Relaxed structures from a DFT study of an O vacancy near the interface of amorphous Al2O3 on amorphous SiO2

They can include metastable forms and reference structures, such as a clean host or a free molecule. Learned potentials proposed many of the starting structures, and made any amorphous part.

A periodic cell (Al52O147Si35, charge -1, net moment 1 μB), relaxed in r2SCAN:
234
Lattice="11 0 0 0 11 0 0 0 24.3453" pbc="T T T"
Al 2.368 8.674 0.027
Al 2.513 2.926 0.132
Al 5.33 0.978 0.156
Si 7.127 7.41 0.174
O 2.97 6.174 0.255
O 4.19 8.653 0.262
O 1.05 1.982 0.36
Si 8.911 5.17 0.41
O 4.077 2.164 0.513
Al 6.009 4.797 0.559
O 2.534 10.369 0.649
Al 1.007 0.254 0.785
Al 10.52 2.83 0.857
O 7.66 4.361 1.125
O 6.078 6.546 1.127
O 9.409 1.581 1.153
Al 9.828 7.795 1.208
O 8.061 8.352 1.16
O 9.525 6.077 1.644
O 1.864 8.041 1.611
O 5.171 0.2 1.763
O 2.622 3.691 1.763
Al 4.116 9.775 1.761
Al 2.369 6.353 1.891
O 5.429 4.115 2.052
Al 4.159 2.959 2.18
O 10.899 3.575 2.41
O 0.672 10.891 2.5
Al 8.504 1.311 2.564
O 5.612 8.613 2.642
O 10.494 8.596 2.556
Al 7.332 9.149 2.727
Al 5.383 6.833 2.832
O 7.496 10.877 2.781
O 1.172 5.577 2.911
Al 1.292 9.208 2.857
Al 7.113 4.159 2.996
Al 10.303 5.19 3.002
O 7.085 2.314 3.117
Al 1.51 3.729 3.188
O 3.656 6.514 3.167
O 3.092 9.839 3.197
Al 5.919 0.91 3.288
O 4.418 2.032 3.646
O 8.732 4.448 3.683
Al 0.347 0.897 3.915
O 9.629 1.398 3.932
O 1.661 2.043 3.885
O 6.304 5.693 3.858
O 8.216 8.316 3.948
O 10.166 6.314 4.338
Al 10.153 8.054 4.263
O 2.768 4.125 4.415
O 0.988 8.523 4.45
Al 3.821 10.308 4.721
O 5.511 10.844 4.673
Al 3.013 5.814 4.773
Al 3.139 2.382 4.992
Al 9.43 2.4 5.386
O 10.884 3.37 5.41
Al 9.105 5.25 5.359
O 0.283 10.931 5.422
O 2.981 0.576 5.614
O 3.483 8.821 5.628
Al 6.185 5.988 5.719
Al 7.884 8.247 5.726
O 4.366 5.788 5.845
O 7.937 6.416 5.932
O 9.779 8.614 5.923
O 8.384 3.656 6.04
O 6.053 7.797 6.036
Al 1.783 8.343 5.966
O 1.947 6.599 6.116
O 7.88 10.075 6.073
Al 6.437 0.045 6.254
Al 9.645 10.413 6.362
Al 1.578 0.163 6.594
O 9.496 1.227 6.678
O 6.523 1.678 6.663
O 3.482 2.999 6.684
O 10.225 5.492 6.784
O 6.07 4.555 6.888
Al 4.68 8.503 6.865
Al 10.944 3.921 7.052
Al 7.126 3.186 7.151
Al 4.343 4.555 7.269
O 5.504 10.002 7.26
O 1.627 9.521 7.359
O 1.244 1.451 7.718
O 1.509 4.244 7.715
Al 1.86 5.95 7.815
O 10.024 10.447 8.139
Al 9.801 6.482 8.154
Al 10.451 1.271 8.311
Al 2.49 2.812 8.255
O 10.097 3.062 8.371
O 3.535 5.852 8.362
O 0.532 6.943 8.522
O 3.929 8.7 8.499
O 8.766 7.925 8.551
O 7.395 3.4 8.943
O 4.28 3.606 8.971
Al 2.377 9.341 9.017
Al 5.643 9.584 8.996
Al 8.892 9.584 9.183
Al 9.057 4.186 9.338
Al 7.471 6.846 9.26
O 7.29 10.326 9.275
O 5.017 0.091 9.724
O 6.116 7.977 9.729
Al 5.862 3.659 9.838
O 1.929 2.696 9.952
O 2.406 10.808 9.991
O 10.819 0.974 10.153
Al 3.704 5.303 10.172
O 1.784 5.402 10.255
Al 0.727 6.821 10.304
O 1.892 8.193 10.361
Al 6.652 0.587 10.483
O 5.571 5.26 10.482
Al 1.553 1.198 10.798
O 9.497 9.803 10.789
O 8.269 1.165 10.887
O 9.8 4.059 10.931
O 5.919 2.375 11.086
O 7.755 6.707 11.059
Al 4.002 10.787 11.126
Si 9.625 0.349 11.158
O 3.98 6.843 11.181
O 10.336 7.208 11.189
Al 1.505 3.903 11.31
Al 5.838 6.958 11.265
O 3.311 4.079 11.726
Si 2.92 7.963 11.674
O 5.809 10.865 11.933
O 3.663 9.308 11.959
O 3.081 0.957 12.081
Si 9.018 7.029 12.076
O 0.915 2.303 12.196
O 7.576 3.945 12.248
Si 9.159 4.241 12.401
Si 6.428 2.91 12.588
O 10.137 0.568 12.685
O 0.898 4.884 12.663
O 1.976 7.332 12.811
O 6.009 7.697 12.851
O 9.224 5.724 13.018
O 8.575 8.213 13.093
Si 10.741 1.948 13.296
Si 3.699 3.969 13.311
O 9.707 3.152 13.439
O 5.303 3.784 13.363
Si 6.101 0.197 13.488
O 6.872 1.637 13.493
Si 1.643 5.931 13.598
Si 3.243 1.064 13.711
Si 7.111 8.37 13.801
O 3.093 2.641 14.05
O 3.08 5.265 14.077
O 6.901 9.973 14.129
O 4.665 0.465 14.186
O 2.148 0.158 14.473
O 0.132 1.671 14.835
O 0.689 6.363 14.812
O 7.12 7.694 15.278
Si 1.057 0.595 15.584
O 0.24 10.336 16.137
Si 10.979 6.495 16.23
O 9.795 5.411 16.475
O 10.331 7.965 16.459
O 1.8 1.291 16.819
Si 6.886 7.819 16.859
O 5.406 7.264 17.222
O 1.126 6.274 17.339
Si 10.687 9.319 17.259
O 7.091 9.399 17.314
O 8.167 1.175 17.634
O 7.8 6.715 17.617
O 1.718 3.727 17.689
Si 8.847 5.506 17.794
O 3.215 8.307 17.904
O 8.197 4.003 17.997
Si 1.87 2.194 18.129
O 9.448 9.96 18.055
Si 7.966 10.569 18.083
Si 1.866 5.219 18.285
O 3.424 5.67 18.278
Si 4.227 7.092 18.281
O 0.727 8.99 18.435
Si 8.027 2.505 18.626
O 3.308 1.962 18.844
O 9.767 6.045 19.023
Si 2.217 8.965 18.986
O 0.756 1.698 19.223
O 6.545 2.268 19.273
O 2.662 10.467 19.289
O 7.286 10.732 19.557
O 1.129 5.195 19.741
O 4.734 7.247 19.83
Si 3.347 0.762 19.935
O 9.077 2.419 19.884
Si 6.365 0.923 20.184
O 4.851 0.413 20.272
Si 10.691 5.717 20.313
O 2.331 8.046 20.317
Si 0.816 1.396 20.832
Si 3.679 7.51 21.048
O 9.735 4.695 21.116
O 2.402 1.211 21.198
O 10.981 0.114 21.323
Si 9.598 3.122 21.267
O 0.01 6.834 21.401
O 0.105 2.616 21.607
O 6.721 1.266 21.685
O 3.42 6.213 21.951
O 4.299 8.698 21.953
O 9.952 8.985 22.172
O 8.59 2.815 22.485
Si 0.047 7.87 22.626
Si 10.168 10.515 22.608
O 8.743 0.221 22.864
Si 7.749 1.49 22.894
O 1.56 8.373 22.905
O 2.562 4.013 23.174
Si 3.49 5.319 23.303
Si 5.059 9.14 23.278
O 6.456 8.315 23.402
O 5.181 10.705 23.366
O 5.04 4.863 23.524
O 8.036 6.235 23.84
O 10.975 10.503 23.994
O 10.53 7.359 24.065
O 6.858 1.731 24.21
O 10.036 4.204 24.224

A periodic cell (Al52O147Si35, charge +2), relaxed in r2SCAN:
234
Lattice="11 0 0 0 11 0 0 0 24.3453" pbc="T T T"
Al 5.375 1.032 0.102
Al 2.505 2.92 0.1
O 2.893 6.365 0.185
Si 7.142 7.452 0.234
O 4.197 8.74 0.328
O 1.041 1.985 0.353
O 4.075 2.167 0.488
Si 8.932 5.205 0.453
O 2.368 10.335 0.543
Al 6.031 4.845 0.577
Al 0.857 0.243 0.699
Al 10.535 2.86 0.855
O 9.481 1.57 1.197
O 7.68 4.391 1.175
O 6.084 6.583 1.177
Al 9.882 7.787 1.189
O 8.122 8.351 1.223
Al 3.825 10.081 1.532
O 5.164 0.217 1.722
O 2.635 3.709 1.743
O 9.551 6.089 1.717
O 1.878 8.04 1.657
Al 2.394 6.368 1.908
Al 4.179 2.966 2.144
O 5.451 4.114 2.055
O 10.922 3.6 2.433
O 0.639 10.909 2.471
Al 8.512 1.321 2.558
O 10.542 8.548 2.57
Al 7.464 9.131 2.787
Al 1.28 9.233 2.823
O 7.525 10.876 2.797
Al 5.446 6.818 2.895
Al 7.131 4.146 3.004
O 1.218 5.601 2.986
O 5.875 8.486 3.011
O 7.093 2.305 3.134
Al 10.314 5.187 3.069
O 3.084 9.93 3.124
Al 5.943 0.888 3.238
Al 1.545 3.754 3.162
O 3.697 6.503 3.165
O 4.39 1.999 3.609
O 8.751 4.425 3.743
Al 0.313 0.913 3.86
O 6.314 5.611 3.919
O 9.619 1.446 3.966
O 1.562 2.113 4.015
O 8.458 8.446 4.068
Al 10.24 7.993 4.278
O 2.825 4.115 4.385
O 10.233 6.262 4.494
O 1 8.567 4.461
Al 3.883 10.348 4.615
Al 3.022 5.804 4.728
O 5.575 10.895 4.707
Al 3.148 2.401 4.972
Al 9.375 2.477 5.38
Al 9.129 5.157 5.448
O 0.278 10.907 5.376
O 3.037 0.589 5.568
O 10.635 3.685 5.591
O 3.539 8.868 5.553
Al 6.186 5.943 5.728
Al 7.805 8.207 5.697
O 4.356 5.788 5.854
O 7.948 6.416 5.913
Al 1.872 8.371 5.922
O 8.218 3.619 6.061
O 1.95 6.624 6.117
O 6.064 7.755 6.093
O 7.973 10.023 6.145
O 9.921 8.431 6.167
Al 6.492 0.032 6.261
Al 9.716 10.462 6.294
Al 1.629 0.182 6.5
O 9.558 1.255 6.646
O 3.448 3.058 6.686
Al 4.688 8.528 6.805
O 6.549 1.589 6.913
O 6.049 4.623 7.05
Al 7.033 3.185 7.222
O 9.882 5.541 7.209
Al 10.738 4.04 7.3
Al 4.302 4.598 7.275
O 1.644 9.561 7.3
O 5.609 9.954 7.29
Al 10.013 7.232 7.512
O 1.299 1.465 7.652
O 1.389 4.29 7.754
Al 1.847 5.982 7.817
O 10.186 10.481 8.065
Al 10.59 1.267 8.21
Al 2.452 2.869 8.236
O 3.504 5.862 8.386
O 0.56 7.119 8.436
O 3.865 8.759 8.415
O 10 2.935 8.507
O 8.835 8.038 8.61
O 7.273 3.351 9.035
O 4.18 3.595 8.997
Al 2.326 9.386 8.982
Al 5.449 9.568 8.994
Al 9.072 9.744 9.107
O 7.322 9.929 9.492
O 5.065 0.12 9.723
Al 7.508 7.994 9.749
Al 8.828 3.044 9.815
O 5.81 7.97 9.805
O 1.846 2.745 9.932
Al 5.719 3.634 9.887
O 2.447 10.855 9.961
O 10.898 0.982 10.125
Al 3.606 5.301 10.194
O 1.672 5.453 10.195
Al 0.673 6.909 10.246
O 1.855 8.259 10.346
Al 6.605 0.611 10.533
O 8.37 1.3 10.467
O 5.483 5.218 10.539
Al 1.624 1.253 10.825
O 9.526 9.895 10.766
O 9.729 3.984 10.965
O 7.734 6.868 11.025
Si 9.701 0.433 11.103
O 5.921 2.335 11.123
O 10.274 7.255 11.14
Al 3.994 10.802 11.133
O 3.869 6.809 11.227
Al 1.407 3.951 11.29
Al 5.715 6.852 11.316
O 3.213 4.093 11.704
Si 2.856 7.989 11.685
O 3.676 9.306 11.918
O 5.851 10.851 11.948
O 3.081 0.992 12.062
Si 9.003 7.098 12.099
O 0.863 2.308 12.21
O 7.574 3.877 12.248
Si 9.141 4.271 12.467
O 9.9 0.755 12.643
O 0.795 4.953 12.605
Si 6.374 2.915 12.652
O 1.87 7.394 12.795
O 6.004 7.627 12.866
O 9.132 5.772 12.992
O 8.538 8.283 13.085
O 5.23 3.816 13.329
Si 3.612 4.001 13.301
Si 10.702 2.006 13.353
Si 6.069 0.183 13.536
O 6.855 1.625 13.502
O 9.733 3.261 13.544
Si 1.54 5.98 13.585
Si 3.189 1.087 13.72
Si 7.07 8.337 13.85
O 3.033 2.665 14.031
O 2.985 5.303 14.026
O 4.621 0.493 14.159
O 6.822 9.939 14.163
O 2.085 0.155 14.411
O 0.067 1.597 14.842
O 0.574 6.387 14.777
O 7.134 7.665 15.303
Si 1.038 0.551 15.604
Si 10.931 6.484 16.247
O 0.241 10.297 16.165
O 9.744 5.403 16.457
O 10.297 7.953 16.49
O 1.841 1.288 16.761
Si 6.873 7.801 16.901
O 5.384 7.244 17.195
O 1.127 6.221 17.282
Si 10.662 9.297 17.307
O 7.074 9.383 17.34
O 8.136 1.153 17.624
O 1.671 3.685 17.669
O 7.778 6.697 17.652
Si 8.819 5.478 17.8
O 3.159 8.22 17.866
O 8.17 3.978 17.975
Si 1.854 2.157 18.113
O 9.428 9.955 18.085
Si 7.943 10.561 18.118
O 3.425 5.61 18.248
Si 1.861 5.177 18.256
Si 4.206 7.043 18.256
O 0.704 8.958 18.471
Si 7.994 2.488 18.613
O 3.28 1.964 18.856
O 9.771 6 19.007
Si 2.22 8.944 18.955
O 2.713 10.45 19.136
O 0.724 1.588 19.155
O 6.504 2.264 19.239
O 7.273 10.751 19.595
O 1.142 5.183 19.717
O 4.724 7.237 19.8
Si 3.331 0.717 19.896
O 9.044 2.401 19.872
Si 6.327 0.947 20.186
O 4.829 0.394 20.284
Si 10.701 5.683 20.295
O 2.358 8.109 20.335
Si 0.768 1.293 20.771
Si 3.696 7.52 21.028
O 9.761 4.66 21.116
O 2.342 1.067 21.155
Si 9.626 3.085 21.236
O 10.872 0.057 21.282
O 0.027 6.805 21.376
O 0.135 2.564 21.531
O 6.644 1.391 21.682
O 3.402 6.212 21.913
O 4.335 8.64 22.01
O 9.875 8.9 22.173
O 8.68 2.752 22.502
Si 10.043 10.45 22.549
Si 0.023 7.831 22.601
O 8.598 0.13 22.772
Si 7.738 1.488 22.848
O 1.513 8.383 22.894
O 2.507 4.091 23.228
Si 3.452 5.382 23.289
Si 5.069 9.174 23.31
O 5.128 10.747 23.356
O 6.483 8.396 23.496
O 4.98 4.928 23.606
O 8.028 6.259 23.901
O 10.789 10.488 23.974
O 10.548 7.282 24.058
O 6.914 1.75 24.218
O 10.042 4.236 24.253
Al 2.4 8.427 24.342

A periodic cell (Al52O147Si35, charge +2), relaxed in r2SCAN:
234
Lattice="11 0 0 0 11 0 0 0 24.3453" pbc="T T T"
Al 2.409 8.418 0
Al 5.386 1.029 0.098
Al 2.515 2.912 0.099
O 2.903 6.355 0.175
Si 7.155 7.443 0.235
O 4.208 8.733 0.337
O 1.053 1.976 0.369
O 4.083 2.161 0.493
Si 8.948 5.195 0.452
Al 6.046 4.833 0.572
O 2.375 10.323 0.565
Al 0.866 0.236 0.726
Al 10.544 2.849 0.866
O 9.495 1.56 1.219
O 7.694 4.385 1.176
O 6.094 6.573 1.173
Al 9.893 7.785 1.186
O 8.13 8.339 1.231
Al 3.837 10.072 1.543
O 5.179 0.207 1.716
O 2.64 3.706 1.743
O 9.579 6.082 1.711
O 1.878 8.016 1.655
Al 2.404 6.344 1.899
Al 4.186 2.965 2.147
O 5.463 4.108 2.054
O 10.93 3.599 2.438
O 0.648 10.887 2.495
Al 8.525 1.309 2.579
O 10.549 8.531 2.579
Al 7.474 9.115 2.798
Al 1.295 9.211 2.829
O 7.538 10.861 2.802
Al 5.456 6.798 2.89
Al 7.146 4.136 3.001
O 1.241 5.588 3.008
O 5.888 8.462 3.038
O 7.101 2.295 3.131
Al 10.328 5.186 3.075
O 3.71 6.476 3.149
O 3.104 9.896 3.136
Al 5.947 0.88 3.232
Al 1.549 3.725 3.165
O 4.393 1.987 3.604
O 8.761 4.435 3.735
Al 0.31 0.875 3.895
O 6.328 5.602 3.92
O 9.623 1.431 3.995
O 1.552 2.086 4.028
O 8.459 8.41 4.075
Al 10.247 7.979 4.284
O 2.827 4.075 4.384
O 10.253 6.244 4.521
O 1.011 8.554 4.468
Al 3.902 10.306 4.634
Al 3.018 5.769 4.699
O 5.582 10.883 4.686
Al 3.15 2.364 4.972
Al 9.381 2.425 5.433
Al 9.136 5.122 5.446
O 0.263 10.873 5.415
O 3.032 0.551 5.566
O 10.619 3.661 5.632
O 3.565 8.817 5.571
Al 6.183 5.919 5.727
Al 7.79 8.186 5.702
O 4.367 5.709 5.811
O 7.953 6.389 5.917
Al 1.893 8.342 5.919
O 8.211 3.598 6.047
O 1.953 6.589 6.087
O 7.953 9.99 6.135
Al 6.496 0.042 6.243
O 6.07 7.705 6.206
O 9.93 8.416 6.166
Al 9.697 10.403 6.36
Al 1.63 0.15 6.516
O 9.545 1.199 6.693
O 3.445 3.02 6.698
O 6.518 1.62 6.847
Al 4.687 8.524 6.869
O 6.068 4.648 7.105
Al 7.041 3.182 7.223
O 5.548 9.997 7.231
Al 10.724 4.002 7.345
Al 4.3 4.573 7.261
O 9.85 5.51 7.267
O 1.684 9.526 7.312
Al 10.044 7.218 7.485
O 1.274 1.413 7.679
O 1.386 4.264 7.758
Al 1.849 5.955 7.782
O 10.069 10.377 8.147
Al 2.432 2.831 8.236
Al 10.559 1.17 8.271
O 3.512 5.888 8.327
O 0.577 7.098 8.406
O 10.011 2.876 8.534
O 8.74 7.942 8.545
O 3.952 8.759 8.505
O 7.316 3.371 9.028
O 4.186 3.642 8.998
Al 2.385 9.39 8.992
Al 5.585 9.681 8.965
Al 8.839 9.674 9.168
O 7.254 10.403 9.267
Al 7.496 7.134 9.412
O 4.993 0.189 9.695
O 6.085 8.037 9.723
O 1.861 2.72 9.937
Al 8.864 3.04 9.859
Al 5.747 3.686 9.853
O 2.427 10.844 9.977
Al 3.635 5.333 10.127
O 10.891 0.902 10.156
O 1.715 5.453 10.173
Al 0.706 6.902 10.214
O 1.874 8.252 10.327
Al 6.604 0.69 10.433
O 5.574 5.343 10.366
O 8.401 1.401 10.585
Al 1.61 1.226 10.837
O 9.327 9.895 10.808
O 9.806 4.032 10.941
O 7.772 6.633 11.014
O 10.27 7.246 11.047
Si 9.662 0.405 11.136
O 5.929 2.411 11.093
Al 4.006 10.823 11.114
O 3.926 6.853 11.154
Al 1.462 3.943 11.28
Al 5.743 6.953 11.286
O 3.29 4.134 11.665
Si 2.887 8.004 11.653
O 3.714 9.313 11.895
O 5.879 10.912 11.882
Si 9.035 7.061 12.049
O 3.088 0.992 12.062
O 0.888 2.308 12.207
O 7.639 3.916 12.19
Si 9.212 4.282 12.448
Si 6.433 2.964 12.61
O 0.861 4.942 12.601
O 9.974 0.694 12.672
O 1.915 7.388 12.761
O 6.03 7.69 12.821
O 9.245 5.778 12.995
O 8.557 8.252 13.009
Si 10.734 1.983 13.35
O 5.309 3.895 13.287
Si 3.687 4.038 13.267
Si 6.124 0.224 13.465
O 6.898 1.672 13.459
O 9.749 3.231 13.512
Si 1.595 5.984 13.572
Si 3.248 1.111 13.71
Si 7.115 8.381 13.799
O 3.122 2.698 13.995
O 3.053 5.332 14.002
O 4.683 0.507 14.123
O 6.906 9.988 14.081
O 2.157 0.201 14.445
O 0.111 1.616 14.849
O 0.632 6.401 14.761
O 7.147 7.713 15.255
Si 1.085 0.579 15.618
Si 10.971 6.503 16.224
O 0.309 10.302 16.159
O 9.791 5.412 16.435
O 10.326 7.971 16.457
O 1.847 1.321 16.797
Si 6.907 7.834 16.859
O 5.417 7.296 17.184
O 1.163 6.259 17.266
Si 10.702 9.306 17.288
O 7.124 9.411 17.299
O 8.174 1.179 17.608
O 7.81 6.712 17.588
O 1.727 3.728 17.674
Si 8.85 5.496 17.768
O 3.215 8.302 17.889
O 8.197 3.999 17.958
Si 1.884 2.204 18.137
O 9.473 9.982 18.058
Si 7.986 10.584 18.09
Si 1.898 5.226 18.25
O 3.457 5.675 18.241
Si 4.247 7.103 18.256
O 0.726 8.938 18.462
Si 8.021 2.508 18.6
O 3.315 1.984 18.862
O 9.789 6.03 18.98
Si 2.232 8.97 18.977
O 0.758 1.673 19.201
O 6.532 2.272 19.228
O 2.655 10.49 19.213
O 7.306 10.759 19.564
O 1.167 5.231 19.704
O 4.764 7.265 19.804
Si 3.349 0.751 19.918
O 9.068 2.423 19.862
O 4.852 0.38 20.244
Si 6.349 0.943 20.159
Si 10.718 5.72 20.271
O 2.38 8.099 20.334
Si 0.808 1.345 20.81
Si 3.72 7.516 21.027
O 9.79 4.688 21.09
O 2.393 1.16 21.188
Si 9.622 3.119 21.232
O 10.968 0.064 21.307
O 0.024 6.845 21.355
O 0.109 2.571 21.589
O 6.649 1.363 21.665
O 3.426 6.198 21.9
O 4.34 8.63 22.026
O 9.887 8.937 22.171
O 8.619 2.834 22.467
Si 0.025 7.854 22.593
Si 10.089 10.482 22.554
O 8.667 0.214 22.749
Si 7.741 1.526 22.824
O 1.521 8.387 22.898
O 2.52 4.082 23.224
Si 3.467 5.372 23.279
Si 5.079 9.168 23.319
O 5.134 10.742 23.356
O 6.496 8.394 23.502
O 4.993 4.917 23.603
O 8.04 6.25 23.903
O 10.541 7.293 24.043
O 10.8 10.482 23.998
O 6.916 1.762 24.198
O 10.053 4.219 24.254

A periodic cell (Al52O147Si35, charge -1, net moment 1 μB), relaxed in r2SCAN:
234
Lattice="11 0 0 0 11 0 0 0 24.3453" pbc="T T T"
Al 2.388 8.452 0.021
Al 5.354 1.019 0.119
Al 2.482 2.916 0.116
O 2.872 6.359 0.179
Si 7.129 7.435 0.232
O 1.016 1.97 0.338
O 4.194 8.73 0.316
Si 8.895 5.176 0.432
O 4.057 2.164 0.475
Al 5.984 4.825 0.576
O 2.392 10.324 0.578
Al 0.879 0.234 0.747
Al 10.5 2.832 0.857
O 7.639 4.372 1.141
O 9.428 1.553 1.185
O 6.064 6.561 1.153
Al 9.859 7.774 1.214
O 8.104 8.341 1.215
Al 3.853 10.021 1.605
O 5.152 0.21 1.721
O 2.607 3.685 1.746
O 9.538 6.066 1.669
O 1.871 8.034 1.666
Al 2.372 6.35 1.915
O 5.414 4.099 2.049
Al 4.148 2.944 2.165
O 10.89 3.571 2.412
O 0.622 10.887 2.497
Al 8.503 1.307 2.59
O 10.533 8.538 2.583
Al 7.423 9.122 2.801
O 7.506 10.865 2.796
O 1.171 5.567 2.924
Al 5.418 6.815 2.893
O 5.806 8.503 2.892
Al 1.273 9.211 2.867
Al 7.106 4.136 3.009
Al 10.294 5.172 3.038
O 7.071 2.297 3.109
Al 1.502 3.72 3.176
O 3.674 6.473 3.159
O 3.064 9.898 3.167
Al 5.918 0.88 3.268
O 4.378 1.982 3.62
O 8.729 4.435 3.702
Al 0.302 0.872 3.925
O 6.31 5.617 3.89
O 9.609 1.429 3.983
O 1.57 2.063 3.969
O 8.402 8.389 4.052
Al 10.213 8.009 4.307
O 2.777 4.092 4.386
O 10.205 6.272 4.418
O 0.991 8.566 4.497
Al 3.84 10.317 4.686
O 5.533 10.828 4.673
Al 3.019 5.778 4.755
Al 3.127 2.369 4.991
Al 9.389 2.44 5.428
Al 9.133 5.178 5.414
O 10.72 3.59 5.476
O 0.229 10.914 5.459
O 2.97 0.568 5.599
O 3.546 8.835 5.614
Al 6.183 5.922 5.725
Al 7.802 8.192 5.725
O 4.37 5.704 5.826
O 7.94 6.392 5.924
O 6.041 7.733 6.043
Al 1.876 8.359 5.969
O 8.287 3.651 6.067
O 1.964 6.601 6.108
O 7.96 10.011 6.085
O 9.9 8.422 6.155
Al 6.478 10.996 6.226
Al 9.663 10.467 6.433
Al 1.574 0.191 6.603
O 6.507 1.633 6.603
O 9.493 1.271 6.733
O 3.463 2.999 6.685
Al 4.708 8.494 6.886
O 6.074 4.583 7.012
O 10.097 5.578 6.984
Al 7.05 3.131 7.166
Al 10.889 4.036 7.156
Al 4.331 4.541 7.276
O 5.623 9.935 7.279
O 1.675 9.553 7.36
Al 10.101 7.231 7.503
O 1.204 1.501 7.707
O 1.498 4.296 7.725
Al 1.922 5.991 7.836
O 10.03 10.465 8.19
Al 2.47 2.836 8.255
Al 10.442 1.341 8.36
O 10.026 3.145 8.427
O 3.591 5.865 8.36
O 0.615 7.082 8.461
O 3.986 8.71 8.534
O 8.89 7.914 8.609
O 7.287 3.191 8.96
O 4.217 3.586 8.983
Al 2.431 9.385 9.017
Al 5.731 9.491 9.014
Al 7.788 6.668 9.34
Al 8.94 9.575 9.27
Al 8.832 4.156 9.372
O 7.336 10.257 9.375
O 6.268 7.777 9.543
O 5.078 0.033 9.718
O 1.89 2.74 9.948
Al 5.787 3.59 9.852
O 2.438 10.863 9.978
O 10.828 1.016 10.179
Al 3.725 5.332 10.167
O 1.777 5.468 10.206
Al 0.731 6.905 10.264
O 1.921 8.244 10.366
Al 6.676 0.572 10.507
O 5.591 5.221 10.464
Al 1.577 1.237 10.812
O 8.287 1.16 10.927
O 9.76 4.144 10.896
O 9.576 9.817 10.853
O 5.893 2.362 11.138
O 7.816 6.751 11.138
O 4.036 6.887 11.126
Al 4.032 10.812 11.113
Si 9.658 0.372 11.203
Al 5.912 6.944 11.189
O 10.37 7.22 11.22
Al 1.498 3.958 11.287
O 3.305 4.133 11.714
Si 2.968 7.989 11.659
O 3.692 9.341 11.954
O 5.819 10.888 11.957
O 3.106 0.989 12.065
Si 9.076 7.059 12.149
O 0.938 2.351 12.203
O 7.576 3.961 12.258
Si 9.16 4.277 12.394
Si 6.424 2.933 12.614
O 0.901 4.938 12.635
O 10.181 0.599 12.72
O 2.041 7.353 12.804
O 6.045 7.755 12.768
O 9.254 5.736 13.066
O 8.616 8.239 13.159
Si 10.774 1.992 13.31
Si 3.696 3.996 13.304
O 9.719 3.179 13.414
O 5.3 3.827 13.367
Si 6.1 0.223 13.511
O 6.863 1.668 13.534
Si 1.655 5.966 13.583
Si 3.246 1.083 13.698
Si 7.109 8.397 13.785
O 3.099 2.66 14.034
O 3.072 5.278 14.084
O 6.907 9.996 14.138
O 4.656 0.478 14.199
O 2.126 0.178 14.427
O 0.695 6.414 14.786
O 0.157 1.736 14.855
O 7.054 7.702 15.252
Si 1.07 0.624 15.571
O 0.236 10.383 16.139
Si 10.989 6.523 16.208
O 9.803 5.439 16.442
O 10.348 7.994 16.442
O 1.872 1.297 16.782
Si 6.866 7.827 16.841
O 5.4 7.254 17.228
Si 10.685 9.349 17.249
O 1.133 6.277 17.314
O 7.075 9.406 17.302
O 8.16 1.181 17.589
O 7.805 6.731 17.579
O 1.683 3.722 17.67
Si 8.851 5.522 17.758
O 8.204 4.015 17.946
O 3.183 8.263 17.874
O 9.434 9.968 18.04
Si 1.871 2.191 18.104
Si 7.954 10.582 18.062
Si 1.855 5.212 18.265
O 3.421 5.644 18.277
Si 4.213 7.073 18.275
O 0.721 9.02 18.43
Si 8.022 2.518 18.573
O 3.295 2.005 18.858
Si 2.223 8.978 18.95
O 9.762 6.053 18.998
O 0.746 1.632 19.157
O 6.529 2.292 19.201
O 2.716 10.479 19.169
O 7.281 10.77 19.538
O 1.117 5.197 19.718
O 9.065 2.424 19.837
O 4.714 7.26 19.822
Si 3.344 0.759 19.897
Si 6.35 0.968 20.142
O 4.848 0.428 20.247
Si 10.679 5.715 20.292
O 2.339 8.119 20.319
Si 0.789 1.356 20.774
Si 3.669 7.534 21.044
O 9.715 4.689 21.084
O 2.364 1.128 21.158
Si 9.62 3.111 21.215
O 10.889 0.129 21.287
O 0.015 6.813 21.392
O 0.146 2.638 21.505
O 6.68 1.384 21.633
O 3.37 6.214 21.906
O 4.318 8.659 22.005
O 9.925 8.949 22.122
O 8.676 2.748 22.465
Si 0.035 7.863 22.607
Si 10.075 10.488 22.554
O 8.616 0.14 22.772
Si 7.734 1.487 22.837
O 1.539 8.386 22.886
O 2.489 4.082 23.224
Si 3.426 5.381 23.293
Si 5.066 9.172 23.315
O 5.157 10.744 23.335
O 6.472 8.372 23.474
O 4.961 4.929 23.576
O 8.028 6.259 23.875
O 10.835 10.511 23.96
O 10.538 7.354 24.058
O 6.878 1.76 24.171
O 10.003 4.201 24.228
